Relaxed crystal structures

LaNb7O19 (P-6c2), relaxed in r2SCAN:
{"group": "P-6c2", "cell": {"a": 6.254, "c": 20.006}, "sites": [["La", "2a", 0, 0, 0], ["Nb", "2c", "1/3", "2/3", 0], ["Nb", "12l", 0.0254, 0.335, 0.1565], ["O", "4g", 0, 0, 0.1322], ["O", "4h", "1/3", "2/3", 0.1686], ["O", "6k", 0.0454, 0.2888, 0.25], ["O", "12l", 0.0997, 0.3889, 0.0577], ["O", "12l", 0.4229, 0.0898, 0.6539]]}

YV7O19 (P63mc), relaxed in r2SCAN:
{"group": "P6_3mc", "cell": {"a": 10.914, "c": 10.575}, "sites": [["Y", "2a", 0, 0, 0.0021], ["V", "2b", "1/3", "2/3", 0.3296], ["V", "6c", 0.8525, 0.1475, 0.2505], ["V", "6c", 0.5122, 0.4878, 0.3387], ["O", "2b", "1/3", "2/3", 0.1813], ["O", "6c", 0.9025, 0.0975, 0.1225], ["O", "6c", 0.9034, 0.0966, 0.3769], ["O", "6c", 0.5573, 0.4427, 0.4635], ["O", "6c", 0.4218, 0.5782, 0.3849], ["O", "12d", 0.4014, 0.0667, 0.2493]]}

ScV7O19 (P63mc), relaxed in r2SCAN:
{"group": "P6_3mc", "cell": {"a": 10.714, "c": 10.145}, "sites": [["Sc", "2a", 0, 0, 0.0012], ["V", "2b", "1/3", "2/3", 0.3506], ["V", "6c", 0.8561, 0.1439, 0.2494], ["V", "6c", 0.5132, 0.4868, 0.3446], ["O", "2b", "1/3", "2/3", 0.196], ["O", "6c", 0.9069, 0.0931, 0.1157], ["O", "6c", 0.9079, 0.0921, 0.3811], ["O", "6c", 0.5647, 0.4353, 0.4673], ["O", "6c", 0.4236, 0.5764, 0.4073], ["O", "12d", 0.3961, 0.0614, 0.2488]]}

ScV7O19 (R-3), relaxed in r2SCAN:
{"group": "R-3", "cell": {"a": 9.745, "c": 42.507}, "sites": [["Sc", "6c", 0, 0, 0.3353], ["V", "6c", 0, 0, 0.0507], ["V", "18f", 0.3488, 0.0029, 0.044], ["V", "18f", 0.3647, 0.8731, 0.1143], ["O", "6c", 0, 0, 0.0877], ["O", "18f", 0.1837, 0.0286, 0.0371], ["O", "18f", 0.3854, 0.0119, 0.0848], ["O", "18f", 0.5058, 0.1445, 0.0259], ["O", "18f", 0.3072, 0.8265, 0.0308], ["O", "18f", 0.376, 0.9485, 0.1474], ["O", "18f", 0.1807, 0.6941, 0.1105]]}
